Relaxed surfaces of Sc3C4 (P2/c)

Miller indices refer to the conventional cell with roughly a = 7.6 Å, b = 7.6 Å, c = 14.9 Å, beta = 101.7°. A slab's termination, or an adsorbate's site, needn't be the most stable one. Unless it was free, the lattice is the bulk crystal's, which may come from another functional.

A (010) slab (80 C and 60 Sc atoms), relaxed in r2SCAN:
140
Lattice="7.5736 0 0 3.0109 14.5716 0 0 0 30.216" pbc="T T F"
Sc 1.126 5.14 7.585
C 8.729 7.183 7.621
Sc 8.906 9.228 7.592
C 6.098 11.012 8.151
C 2.628 2.583 8.265
C 6.876 9.916 8.305
C 5.457 12.147 8.285
C 6.639 4.745 8.399
Sc 5.521 14.527 8.468
Sc 6.751 7.286 8.578
C 2.468 3.698 8.931
C 6.767 3.544 8.972
Sc 4.68 2.058 9.131
Sc 4.489 5.243 9.137
C 4.589 7.301 9.141
Sc 4.548 9.419 9.115
Sc 7.685 12.362 9.15
C 7.561 14.552 9.106
C 2.317 9.582 9.613
C 6.916 2.477 9.748
C 2.151 4.8 9.672
Sc 2.23 7.308 9.81
C 9.814 12.323 9.794
Sc 9.793 14.506 9.967
C 9.752 10.943 10.084
C 1.545 0.011 10.41
Sc 4.396 12.398 10.453
Sc 1.548 2.179 10.561
C 7.535 7.294 10.629
Sc 7.719 9.498 10.607
Sc 7.51 5.101 10.681
C 4.538 3.646 11.235
C 3.886 2.477 11.328
C 5.353 9.783 11.274
C 6.73 12.067 11.295
C 5.197 4.811 11.353
Sc 5.282 7.3 11.409
C 6.031 10.933 11.397
Sc 6.824 14.56 11.386
Sc 3.009 9.508 11.937
Sc 9.087 12.296 11.995
Sc 6.162 2.126 12.077
Sc 2.919 5.174 12.08
C 3.019 7.308 12.064
C 9.071 14.558 12.069
C 0.793 2.264 12.779
C 8.312 5.026 12.828
Sc 3.767 14.563 12.846
C 8.315 3.644 12.861
Sc 8.321 7.296 12.863
C 8.356 9.814 12.925
C 3.742 12.049 12.901
Sc 2.943 2.16 13.582
Sc 6.131 5.117 13.617
C 6.027 7.308 13.644
Sc 6.049 9.408 13.627
C 3.855 10.914 13.601
C 8.213 10.939 13.634
Sc 6.029 12.455 13.608
C 6.045 14.558 13.572
C 5.257 2.538 14.273
C 3.808 4.782 14.293
Sc 3.754 7.306 14.328
C 3.74 9.776 14.3
C 8.336 12.097 14.309
Sc 8.327 14.55 14.319
C 4.525 3.654 14.413
Sc 7.58 2.163 14.996
Sc 1.499 5.135 15.027
C 0.004 0.006 15.082
C 1.509 7.292 15.134
Sc 9.085 9.449 15.22
Sc 3.005 12.42 15.189
C 6.031 10.94 15.803
Sc 2.248 0.02 15.888
C 2.235 2.49 15.916
C 6.83 4.811 15.907
Sc 6.821 7.264 15.897
C 6.762 9.824 15.943
C 5.313 12.068 15.923
C 4.521 0.022 16.572
Sc 4.543 2.122 16.589
C 2.349 3.629 16.615
C 6.707 3.653 16.582
Sc 4.524 5.169 16.608
C 4.54 7.272 16.644
Sc 4.448 9.446 16.634
Sc 7.636 12.403 16.599
C 6.851 2.528 17.291
C 2.237 4.763 17.315
Sc 6.815 0.01 17.353
Sc 2.262 7.277 17.37
C 2.298 9.55 17.437
C 9.82 10.93 17.355
C 9.817 12.312 17.388
C 7.566 7.272 18.147
Sc 7.668 9.412 18.139
Sc 4.425 12.46 18.136
C 1.513 0.022 18.152
Sc 7.582 5.01 18.221
Sc 1.503 2.223 18.279
Sc 3.776 0.014 18.807
C 4.525 3.647 18.819
Sc 5.318 7.275 18.83
C 3.847 2.497 18.942
C 5.224 4.781 18.921
C 5.392 9.762 18.888
C 6.703 12.097 18.863
C 6.044 10.932 18.981
Sc 9.015 12.387 19.535
C 6.029 0.008 19.587
Sc 6.214 2.212 19.609
Sc 3.054 9.465 19.655
Sc 2.89 5.112 19.763
C 3.05 7.297 19.806
C 8.247 3.657 20.132
Sc 8.287 7.22 20.249
Sc 0.725 0.022 20.406
C 8.309 5.038 20.422
C 8.421 9.762 20.468
C 3.657 12.086 20.544
C 0.812 2.296 20.603
C 3.083 0.015 21.075
Sc 3.043 2.134 21.101
Sc 6.18 5.076 21.066
C 6.055 7.266 21.11
Sc 6.186 9.344 21.085
Sc 5.994 12.529 21.079
C 8.272 10.83 21.244
C 3.973 10.984 21.285
Sc 5.246 0 21.638
Sc 4.015 7.241 21.748
C 8.144 12.031 21.817
C 5.37 2.631 21.911
C 3.952 4.861 21.931
C 4.134 9.869 21.951
C 4.593 3.726 22.065
Sc 7.4 1.942 22.624
Sc 2.632 12.426 22.631
C 10.234 14.469 22.595

A (100) slab (80 C and 60 Sc atoms), relaxed in r2SCAN with the first 56 atoms held:
140
Lattice="7.5736 0 0 0 14.8794 0 0 0 29.512" pbc="T T F"
Sc 0.084 3.802 11.989
Sc 7.489 11.242 11.989
C 2.273 0.835 12.139
C 5.3 8.274 12.139
C 2.245 2.187 12.424
C 0 5.907 12.424
C 5.329 9.627 12.424
C 0 13.347 12.424
C 2.273 3.54 12.709
C 5.3 10.98 12.709
Sc 0.084 0.572 12.859
Sc 7.489 8.012 12.859
Sc 2.263 5.755 13.157
Sc 5.31 13.195 13.157
Sc 4.45 3.499 13.476
Sc 3.123 10.939 13.476
C 5.361 0.787 13.639
C 2.212 8.227 13.639
C 4.538 5.597 13.937
C 3.035 13.037 13.937
C 6.06 1.874 13.984
C 1.513 9.313 13.984
C 6.752 3.015 14.108
C 0.821 10.454 14.108
Sc 3.032 0.278 14.257
Sc 4.542 7.718 14.257
Sc 6.793 5.448 14.645
Sc 0.781 12.888 14.645
Sc 1.503 3.206 14.867
Sc 6.07 10.645 14.867
C 0.801 0.454 15.213
C 6.773 7.893 15.213
C 1.499 5.307 15.403
C 6.074 12.747 15.403
C 3.747 2.676 15.681
C 3.827 10.115 15.681
Sc 1.51 7.362 15.819
Sc 6.064 14.802 15.819
C 0.674 1.421 16.133
C 3.862 1.421 16.133
Sc 3.787 5.141 16.133
C 3.712 8.861 16.133
C 6.899 8.861 16.133
Sc 3.787 12.581 16.133
Sc 6.064 2.919 16.446
Sc 1.51 10.359 16.446
C 3.747 0.167 16.584
C 3.827 7.606 16.584
C 6.074 4.975 16.862
C 1.499 12.414 16.862
C 0.801 2.388 17.052
C 6.773 9.828 17.052
Sc 6.07 7.076 17.398
Sc 1.503 14.516 17.398
Sc 0.781 4.833 17.62
Sc 6.793 12.273 17.62
C 7.464 2.771 7.645
Sc 1.832 4.637 7.568
C 0.11 10.211 7.645
Sc 5.741 12.077 7.568
C 1.829 6.61 8.084
C 5.745 14.05 8.084
Sc 5.887 1.226 8.236
Sc 1.687 8.666 8.236
C 3.904 4.122 8.328
C 3.669 11.561 8.328
C 3.803 2.817 8.597
C 3.77 10.257 8.597
C 0.46 3.214 8.723
C 7.114 10.654 8.723
Sc 3.884 6.552 8.93
Sc 3.689 13.991 8.93
Sc 6.088 4.416 9.049
Sc 1.486 11.856 9.049
C 3.667 1.586 9.084
C 3.907 9.025 9.084
C 6.093 6.475 9.509
C 1.48 13.915 9.509
C 0.941 3.938 9.752
C 6.633 11.378 9.752
Sc 1.446 1.152 9.882
Sc 6.127 8.592 9.882
Sc 0.828 6.329 10.195
Sc 6.745 13.768 10.195
C 6.708 1.276 10.592
Sc 3.085 4.017 10.61
C 0.866 8.716 10.592
Sc 4.488 11.457 10.61
C 6.077 2.43 10.827
C 1.496 9.869 10.827
C 3.093 6.183 10.966
C 4.48 13.622 10.966
C 5.395 3.515 11.197
C 2.179 10.955 11.197
Sc 4.428 0.865 11.37
Sc 3.146 8.304 11.37
Sc 5.344 6.052 11.731
Sc 2.23 13.492 11.731
Sc 3.052 2.527 17.959
Sc 4.522 9.966 17.959
C 6.072 0.971 18.229
C 0.835 7.238 18.181
C 1.501 8.41 18.229
C 6.739 14.678 18.181
C 3.069 4.692 18.349
C 4.505 12.132 18.349
C 5.398 2.08 18.599
C 2.176 9.519 18.599
Sc 3.168 6.818 18.788
Sc 4.406 14.258 18.788
Sc 5.336 4.531 19.049
Sc 2.237 11.971 19.049
Sc 0.154 2.206 19.442
Sc 7.42 9.646 19.442
C 5.411 6.765 19.649
C 2.163 14.204 19.649
C 2.339 0.704 19.737
C 5.235 8.144 19.737
C 0.079 4.33 19.981
C 7.495 11.77 19.981
C 2.32 2.019 20.098
C 5.254 9.458 20.098
Sc 0.057 6.478 20.3
Sc 7.517 13.918 20.3
Sc 2.391 4.231 20.413
Sc 5.183 11.671 20.413
Sc 4.461 1.915 20.751
Sc 3.113 9.355 20.751
C 2.445 6.8 21.132
C 5.128 14.24 21.132
C 4.607 4.049 21.299
C 2.967 11.489 21.299
C 5.963 0.36 21.457
C 6.705 1.443 21.472
C 1.61 7.8 21.457
C 0.869 8.883 21.472
Sc 4.553 6.128 21.641
Sc 3.021 13.568 21.641
Sc 6.658 3.739 21.829
Sc 0.915 11.179 21.829

A (10-1) slab (80 C and 60 Sc atoms), relaxed in r2SCAN with the first 62 atoms held:
140
Lattice="7.5736 0 0 0 15.2692 0 0 0 29.3551" pbc="T T F"
Sc 0.084 6.715 11.706
C 1.499 1.341 11.783
C 6.752 3.974 11.801
Sc 2.263 8.989 11.778
Sc 4.542 11.239 11.787
C 3.827 14.027 11.867
Sc 1.51 14.611 12.417
Sc 6.793 1.585 12.513
C 2.273 6.835 12.463
C 4.538 9.23 12.537
C 6.773 11.857 12.537
Sc 4.45 3.857 12.588
C 2.245 5.515 12.871
C 3.712 13.149 12.871
C 6.899 13.149 12.871
C 4.538 1.799 13.205
Sc 4.45 7.172 13.153
Sc 6.793 9.444 13.228
C 6.773 14.442 13.205
C 2.273 4.194 13.279
Sc 1.51 11.687 13.325
C 6.752 7.055 13.94
C 3.827 12.272 13.875
Sc 2.263 2.04 13.963
Sc 0.084 4.314 14.035
C 1.499 9.688 13.959
Sc 4.542 15.059 13.955
C 6.06 5.998 14.387
Sc 1.503 7.591 14.511
C 5.361 4.881 14.613
C 0 2.263 14.678
Sc 3.787 9.898 14.678
C 2.212 14.914 14.743
Sc 6.07 12.204 14.844
C 1.513 13.797 14.968
Sc 7.489 0.212 15.32
Sc 5.31 2.486 15.392
Sc 3.032 4.736 15.4
C 6.074 10.107 15.396
C 0.821 12.74 15.415
C 3.747 7.523 15.48
Sc 6.064 8.108 16.03
C 5.3 0.332 16.076
Sc 0.781 10.351 16.127
C 3.035 2.727 16.15
C 0.801 5.354 16.15
Sc 3.123 12.623 16.202
C 0.674 6.646 16.484
C 3.862 6.646 16.484
C 5.329 14.281 16.484
Sc 3.123 0.669 16.767
Sc 0.781 2.941 16.842
C 0.801 7.938 16.818
C 3.035 10.565 16.818
Sc 6.064 5.184 16.938
C 5.3 12.96 16.892
C 3.747 5.769 17.488
C 0.821 0.552 17.554
C 6.074 3.185 17.573
Sc 3.032 8.556 17.569
Sc 5.31 10.806 17.577
Sc 7.489 13.081 17.649
Sc 6.133 9.763 7.605
C 2.276 12.287 7.642
C 1.412 11.325 7.694
C 7.443 15.177 7.824
C 4.71 4.236 8.136
C 0.614 10.332 8.141
Sc 0.044 13.213 8.102
Sc 2.813 2.605 8.213
Sc 5.431 0.245 8.329
C 6.261 7.903 8.31
Sc 6.213 5.91 8.655
C 3.222 0.67 8.851
C 5.343 13.291 8.861
C 0.747 3.167 9.001
Sc 0.776 8.147 9.076
Sc 2.958 10.374 9.059
Sc 3.053 13.799 9.127
C 0.781 4.487 9.152
C 5.306 12.016 9.215
C 4.129 4.074 9.295
C 0.851 5.769 9.512
C 5.21 10.695 9.527
Sc 0.748 0.75 9.582
C 2.952 8.301 9.667
Sc 6.125 2.994 9.76
Sc 3.042 6.247 10.277
Sc 5.274 8.504 10.343
C 0.921 13.562 10.305
C 6.066 0.958 10.36
C 3.604 3.546 10.407
Sc 7.46 10.819 10.425
C 1.59 12.477 10.717
Sc 6.098 14.123 10.909
C 5.391 6.147 11.024
C 2.167 11.314 11.031
Sc 3.779 1.147 11.076
C 7.542 8.781 11.091
Sc 1.479 3.46 11.238
C 6.071 5.036 11.331
C 1.51 14.745 17.978
Sc 6.054 1.016 18.134
C 2.177 13.607 18.193
Sc 3.774 3.358 18.266
C 5.447 8.461 18.324
C 0.045 11.054 18.321
Sc 1.492 5.816 18.466
C 6.009 7.274 18.605
Sc 0.182 8.953 18.905
Sc 2.31 11.247 18.969
C 3.861 0.932 19.063
C 1.469 3.659 19.083
C 6.606 6.138 19.056
Sc 4.504 13.749 19.12
Sc 1.499 1.556 19.501
Sc 6.731 3.749 19.59
C 2.441 9.022 19.765
C 6.779 14.118 19.773
C 4.642 11.558 19.899
C 1.859 7.691 20.007
C 6.868 0.107 20.205
C 3.149 0.24 20.208
Sc 4.452 6.049 20.157
Sc 4.616 9.404 20.292
Sc 6.897 11.647 20.318
C 6.9 1.436 20.372
C 4.457 3.865 20.506
Sc 1.442 13.967 20.505
C 2.15 6.401 20.592
Sc 4.739 1.721 20.956
Sc 2.33 4.294 20.975
Sc 7.54 6.889 21.006
C 3.566 14.476 21.068
C 7.025 9.357 21.215
C 1.574 11.892 21.17
Sc 1.559 9.821 21.632
Sc 3.649 12.411 21.65
C 5.288 7.475 21.704
C 6.124 8.467 21.695

A (110) slab (80 C and 60 Sc atoms), relaxed in r2SCAN:
140
Lattice="10.7106 0 0 2.129 14.7263 0 0 0 27.2426" pbc="T T F"
C 11.862 12.344 7.526
C 12.046 11.037 7.667
Sc 11.958 14.473 8.025
C 1.716 9.876 8.144
C 9.732 2.2 8.278
Sc 10.63 4.741 8.634
Sc 3.214 12.136 8.603
C 9.006 3.156 8.802
C 3.231 14.29 8.934
Sc 5.215 6.939 9.018
Sc 10.628 8.779 8.991
C 10.51 6.756 9.074
C 5.201 9.171 9.189
Sc 1.118 1.743 9.278
C 5.269 10.482 9.351
C 5.323 11.81 9.528
C 8.483 4.098 9.614
Sc 3.073 4.607 9.58
Sc 10.87 12.048 9.577
Sc 3.031 8.844 9.717
C 3.289 6.694 9.881
C 10.886 14.115 9.894
Sc 5.253 14.107 10.048
Sc 8.643 6.691 10.151
C 8.653 9.221 10.244
Sc 8.645 1.473 10.314
C 3.34 1.754 10.292
C 1.016 4.118 10.576
Sc 7.361 11.873 10.624
Sc 6.524 4.436 10.733
C 2.153 11.453 10.698
C 6.407 6.618 10.806
C 9.163 10.332 10.773
C 3.757 2.844 10.911
C 1.607 10.257 10.943
Sc 1.023 6.538 11.01
Sc 6.364 8.75 11.123
C 7.329 13.885 11.057
Sc 2.155 13.988 11.07
C 11.854 9.046 11.237
C 10.734 1.749 11.329
C 0.866 2.911 11.332
Sc 5.32 1.218 11.393
C 4.308 3.951 11.454
C 9.563 11.389 11.505
Sc 4.297 11.648 11.676
Sc 9.619 4.159 11.825
Sc 4.226 6.465 12.029
C 4.259 13.781 12.047
Sc 9.629 13.807 12.023
C 9.659 6.404 12.076
C 7.408 1.396 12.218
Sc 2.094 1.211 12.393
Sc 9.713 8.662 12.417
C 4.217 8.882 12.468
C 7.464 4.066 12.738
C 6.475 11.177 12.666
Sc 2.132 4.177 12.757
C 7.739 2.653 12.874
Sc 11.651 11.48 12.863
C 6.927 9.968 13.027
C 2.162 6.301 13.103
Sc 7.525 6.25 13.112
Sc 6.427 13.626 13.127
C 11.739 13.638 13.089
C 3.807 9.927 13.175
C 7.479 8.787 13.269
Sc 9.54 1.142 13.351
C 4.274 1.397 13.517
Sc 2.034 8.42 13.468
C 3.211 11.006 13.725
Sc 5.45 3.983 13.775
Sc 8.655 11.262 13.892
C 10.716 3.617 13.973
C 3.678 2.477 14.068
C 5.322 6.103 14.139
Sc 10.67 6.153 14.13
Sc 3.186 13.504 14.115
C 0.557 2.435 14.215
C 8.585 13.492 14.153
Sc 6.544 0.923 14.379
C 10.456 9.75 14.369
Sc 5.353 8.226 14.485
C 10.731 8.337 14.505
C 1.009 1.226 14.577
C 3.267 3.522 14.775
Sc 8.482 3.742 14.825
Sc 5.391 11.192 14.849
C 10.787 11.008 15.025
Sc 3.258 5.939 15.213
C 8.536 5.999 15.167
C 5.354 13.349 15.196
Sc 10.695 13.323 15.219
Sc 8.576 8.244 15.417
Sc 3.188 0.755 15.567
C 8.632 1.015 15.738
C 3.176 8.453 15.789
Sc 2.164 11.186 15.849
C 6.619 9.493 15.911
C 7.462 10.655 15.913
C 6.341 3.358 16.006
Sc 1.12 3.654 16.12
Sc 6.461 5.865 16.233
Sc 7.458 13.142 16.172
C 2.284 13.245 16.185
C 5.877 2.146 16.3
C 3.727 9.56 16.331
C 1.078 5.785 16.437
C 5.332 0.951 16.545
C 9.032 2.072 16.47
Sc 11.671 7.968 16.51
Sc 0.124 0.53 16.618
C 6.468 8.285 16.666
Sc 9.55 10.93 16.928
C 9.542 3.183 16.999
C 4.145 10.649 16.951
Sc 9.552 5.713 17.091
Sc 4.36 13.023 17.195
C 9.438 13.015 17.348
C 4.196 5.71 17.362
Sc 4.453 3.559 17.526
C 9.712 8.306 17.629
Sc 7.325 0.356 17.665
C 2.162 0.594 17.715
Sc 4.411 7.796 17.662
C 2.215 1.922 17.892
Sc 6.366 10.66 17.964
C 2.283 3.233 18.054
Sc 2.269 5.465 18.225
C 7.685 5.647 18.168
Sc 7.567 3.625 18.252
C 6.383 12.84 18.309
C 9.189 9.248 18.441
Sc 4.27 0.267 18.64
Sc 7.565 7.663 18.608
C 8.463 10.203 18.965
C 5.769 2.527 19.098
Sc 8.366 12.657 19.217
C 6.149 1.367 19.576
C 6.333 0.06 19.716
